Relaxed surfaces of TaMnMg4N6 (Fdd2)

Miller indices refer to the conventional cell with roughly a = 6.1 Å, b = 8.6 Å, c = 18.2 Å. A slab's termination, or an adsorbate's site, needn't be the most stable one. Unless it was free, the lattice is the bulk crystal's, which may come from another functional.

A (010) slab (24 Mg, 6 Mn, 36 N and 6 Ta atoms, net moment 12.2 μB), relaxed in r2SCAN:
72
Lattice="6.0943 0 0 -3.0471 9.0907 0 0 0 25.8838" pbc="T T F"
N 0.088 7.506 7.429
Mg 4.553 0.007 7.51
N 2.877 1.712 7.522
Mg 4.567 3.104 7.532
N 0.146 4.522 7.535
N 2.891 4.483 7.506
Mg -1.513 9.061 7.541
N 0.091 1.668 7.634
Mg -1.493 6.06 7.56
N 3.031 7.505 7.615
Ta 1.51 6.087 7.697
Mn 1.581 2.974 7.839
N 1.504 3 9.617
N 1.588 6.131 9.635
Ta -0.11 1.46 9.746
Mg 3.094 4.515 9.74
Mg -0.038 4.554 9.722
Mg -0.005 7.638 9.697
Mn 3.126 7.562 9.706
N -1.633 9.068 9.713
N 1.603 9.086 9.672
Mg 3.026 1.498 9.767
N 4.598 2.977 9.816
N -1.58 6.156 9.76
N 3.082 7.512 11.725
N -0.049 1.606 11.79
N -0.098 4.523 11.847
Mg 1.519 0.008 11.865
N 3.092 1.606 11.933
Mn 4.561 3.029 11.882
Mg 1.515 3.083 11.894
N 3.151 4.519 11.882
Mg 1.531 6.045 11.866
Ta -1.511 6.061 11.893
Mg 1.519 9.029 11.877
N -0.027 7.516 11.972
N 4.544 2.971 13.912
Mg 0.007 1.5 14.018
Ta 3.06 1.515 13.991
Mg -0.005 4.484 14.006
Mg 3.043 4.554 14.019
N -1.478 6.151 13.95
Mn -0.01 7.574 14.002
Mg 3.039 7.628 13.99
N -1.42 9.065 14.002
N 1.425 9.068 14.037
N 1.474 6.152 14.094
N 1.558 2.967 14.159
N 2.991 1.611 16.123
Mg -1.544 6.043 16.116
Ta 1.414 6.005 16.138
N 0.027 7.522 16.068
Mg -1.477 9.06 16.144
Mg 4.532 0.008 16.162
N 0.065 1.585 16.248
Mn 1.602 3.016 16.177
Mg 4.566 3.092 16.186
N 0.079 4.54 16.212
N 2.938 4.523 16.17
N 3.028 7.545 16.267
Mn 3.105 7.519 18.045
Ta -0.014 1.541 18.187
Mg 3.078 1.515 18.323
N 1.508 2.96 18.269
Mg 3.058 4.516 18.343
N 1.614 6.213 18.25
N 1.67 9.067 18.349
Mg -0.017 4.552 18.374
N -1.693 6.257 18.362
Mg -0.004 7.649 18.352
N -1.68 9.028 18.377
N 4.659 2.96 18.455

A (103) slab (40 Mg, 10 Mn, 60 N and 10 Ta atoms, net moment 20.2 μB), relaxed in r2SCAN with the first 24 atoms held:
120
Lattice="8.6022 0 0 0 12.8921 0 0 0 23.6889" pbc="T T F"
N 8.587 5.39 11.747
N 2.165 11.837 11.747
Ta 2.151 1.027 11.826
Mg 6.452 1.027 11.826
N 2.266 3.12 11.818
Mn 4.301 3.166 11.816
N 6.336 3.168 11.77
Mg 2.151 5.299 11.801
Mg 6.452 5.341 11.842
Ta 0 7.473 11.826
Mg 4.301 7.473 11.826
N 4.417 9.614 11.77
Mn 6.452 9.612 11.816
N 8.487 9.566 11.818
Mg 0 11.745 11.801
Mg 4.301 11.787 11.842
N 0.061 1.059 11.942
N 4.24 1.142 11.859
Mg 0 3.221 11.872
N 4.316 5.245 11.892
N 2.09 7.505 11.942
N 6.513 7.588 11.859
Mg 2.151 9.667 11.872
N 6.437 11.691 11.892
N 8.418 0.976 7.443
N 2.189 3.298 7.439
N 2.335 7.422 7.443
N 8.564 9.744 7.439
Mg 2.143 1.125 7.538
N 4.627 1.055 7.467
Mg 4.321 3.201 7.519
Mg 8.584 3.156 7.497
Mg 6.425 5.384 7.483
N 4.215 5.491 7.543
N 6.126 7.501 7.467
Mg 0.007 7.571 7.538
Mg 2.169 9.603 7.497
Mg 6.432 9.647 7.519
Mg 4.328 11.83 7.483
N 6.537 11.937 7.543
N 6.441 3.082 7.618
N 0.051 5.422 7.577
N 4.312 9.528 7.618
N 2.1 11.868 7.577
Ta 2.113 5.31 7.67
Ta 0.038 11.756 7.67
Mn 6.436 0.975 7.808
Mn 4.317 7.422 7.808
N 6.479 1.063 9.615
N 2.043 5.344 9.605
N 6.558 5.302 9.639
N 4.274 7.509 9.615
N 4.195 11.748 9.639
N 0.107 11.79 9.605
N 2.151 0.95 9.713
Mg 4.295 1.041 9.684
Mg 0.025 1.09 9.702
Mg 2.159 3.17 9.682
Ta 6.475 3.289 9.698
N 8.533 3.297 9.705
Mg 4.306 5.335 9.748
Mn 8.571 5.361 9.67
N 0 7.397 9.713
Mg 2.125 7.536 9.702
Mg 6.457 7.487 9.684
Mg 8.594 9.616 9.682
N 2.219 9.743 9.705
Ta 4.278 9.735 9.698
Mn 2.182 11.807 9.67
Mg 6.446 11.781 9.748
N 4.377 3.21 9.792
N 6.376 9.656 9.792
N 2.026 0.991 13.915
N 4.289 3.234 13.913
N 0.125 7.437 13.915
N 6.464 9.68 13.913
N 6.549 0.943 13.973
Mn 0 0.995 13.967
Mg 4.299 1.089 13.981
Mg 2.163 3.14 13.999
Mg 6.418 3.101 13.951
Mg 0.04 5.332 13.961
Ta 4.205 5.317 13.955
N 2.205 5.423 14.036
Mn 2.151 7.441 13.967
N 4.204 7.389 13.973
Mg 6.454 7.535 13.981
Mg 4.334 9.547 13.951
Mg 8.589 9.586 13.999
Mg 2.111 11.778 13.961
Ta 6.548 11.763 13.955
N 8.548 11.869 14.036
N 8.595 3.086 14.057
N 6.429 5.332 14.061
N 2.158 9.532 14.057
N 4.323 11.778 14.061
Mn 6.467 5.395 15.835
Mn 4.286 11.841 15.835
Ta 0.023 3.127 16.008
Ta 2.127 9.573 16.008
N 4.278 0.789 16.144
Mg 2.156 0.98 16.123
N 8.565 1.061 16.101
N 4.517 5.279 16.05
N 6.475 7.235 16.144
Mg 8.597 7.426 16.123
N 2.188 7.507 16.101
N 6.236 11.725 16.05
Mg 6.409 0.995 16.155
Mg 4.3 3.153 16.173
N 6.51 3.29 16.216
N 8.412 5.218 16.166
Mg 2.118 5.34 16.194
Mg 4.344 7.441 16.155
Mg 6.452 9.6 16.173
N 4.242 9.736 16.216
N 2.34 11.664 16.166
Mg 0.032 11.786 16.194
N 2.024 3.205 16.251
N 0.126 9.651 16.251

A (102) slab (40 Mg, 10 Mn, 60 N and 10 Ta atoms, net moment 20.3 μB), relaxed in r2SCAN with the first 48 atoms held:
120
Lattice="8.6022 0 0 4.3011 10.9445 0 0 0 27.1696" pbc="T T F"
Mg 2.151 0.785 11.247
Ta 6.452 0.786 11.247
N 8.541 0.905 11.257
N 4.362 0.84 11.354
Mg 8.602 9.593 11.649
N 10.768 9.673 11.579
Mg 4.301 9.642 11.682
N 6.437 9.559 11.749
N 4.417 7.498 12.037
Mn 6.452 7.504 12.083
N 8.487 7.46 12.094
Mg 10.753 7.57 12.126
Mg 4.301 5.409 12.512
Ta 8.602 5.41 12.512
N 6.513 5.529 12.522
N 10.692 5.464 12.619
N 8.587 3.352 12.844
Mg 2.151 3.273 12.914
Mg 6.452 3.322 12.947
N 4.316 3.238 13.014
Mn 4.301 1.184 13.348
N 6.336 1.177 13.303
N 2.266 1.139 13.359
Mg 8.602 1.249 13.392
Ta 6.452 10.033 13.778
Mg 10.753 10.033 13.778
N 8.541 10.153 13.788
N 4.362 10.088 13.885
N 6.466 7.976 14.11
Mg 4.301 7.897 14.18
Mg 8.602 7.946 14.213
N 10.738 7.862 14.28
N 4.186 5.763 14.625
N 8.718 5.801 14.568
Mn 10.753 5.808 14.614
Mg 6.452 5.873 14.658
Ta 4.301 3.713 15.043
Mg 8.602 3.712 15.043
N 2.212 3.832 15.053
N 6.391 3.767 15.15
Mg 6.452 1.576 15.445
N 4.286 1.655 15.375
N 8.617 1.541 15.545
Mg 2.151 1.625 15.478
N 6.336 10.425 15.834
Mn 4.301 10.432 15.879
N 10.868 10.387 15.89
Mg 8.602 10.497 15.923
N 6.646 8.652 7.273
Mg 4.359 8.548 7.369
N 10.673 8.728 7.435
Ta 8.597 8.475 7.555
Mg 10.821 6.543 7.897
Mg 6.42 6.581 7.869
N 8.623 6.605 7.859
N 4.323 6.512 8.001
N 2.351 4.483 8.25
N 6.186 4.538 8.285
Mg 8.556 4.588 8.362
Mn 4.344 4.555 8.615
Mg 6.435 2.482 8.691
N 4.229 2.644 8.721
N 8.65 2.553 8.771
Ta 2.096 2.51 8.895
N 2.186 0.522 9.066
N 6.423 0.325 9.2
Mg 8.601 0.424 9.154
Mg 4.291 0.463 9.155
N 4.222 9.187 9.399
N 8.707 9.196 9.368
Mg 6.463 9.337 9.422
Mn 10.76 9.255 9.397
Mg 8.6 7.081 10.035
Ta 4.305 7.235 9.996
N 10.838 7.22 9.989
N 6.38 7.163 10.089
N 4.287 5.019 10.351
Mg 6.462 4.994 10.432
Mg 2.133 5.058 10.442
N 8.604 4.922 10.484
N 6.572 2.846 10.822
N 2.052 2.908 10.781
Mg 4.326 2.912 10.922
Mn 8.535 2.901 10.86
Ta 10.86 8.334 16.258
Mg 6.41 8.367 16.259
N 4.25 8.46 16.327
N 8.63 8.374 16.389
Mg 4.294 6.225 16.73
Mg 8.631 6.173 16.67
N 10.768 6.299 16.654
N 6.454 6.171 16.826
Mn 6.459 4.112 17.139
Mg 2.148 4.224 17.094
N 4.427 4.049 17.168
N 8.471 4.045 17.18
Ta 8.576 1.923 17.509
Mg 4.318 1.926 17.588
N 2.1 2.089 17.776
N 6.516 2.081 17.807
N 4.305 10.904 17.95
Mg 6.495 10.765 18.025
Mg 10.711 10.801 17.987
Mn 8.619 8.755 18.121
N 8.599 10.667 18.053
N 10.568 8.744 18.334
N 6.625 8.703 18.448
Mg 4.32 8.83 18.449
Ta 6.423 6.707 18.71
Mg 10.77 6.744 18.851
N 4.427 6.796 18.933
N 8.558 6.865 18.875
Mg 4.326 4.746 19.196
Mg 8.633 4.78 19.19
N 2.2 4.559 19.262
N 6.474 4.686 19.326
Mn 1.927 2.848 19.437
Mg 6.836 2.768 19.724
N 8.869 2.6 19.771
N 3.008 2.203 20.36
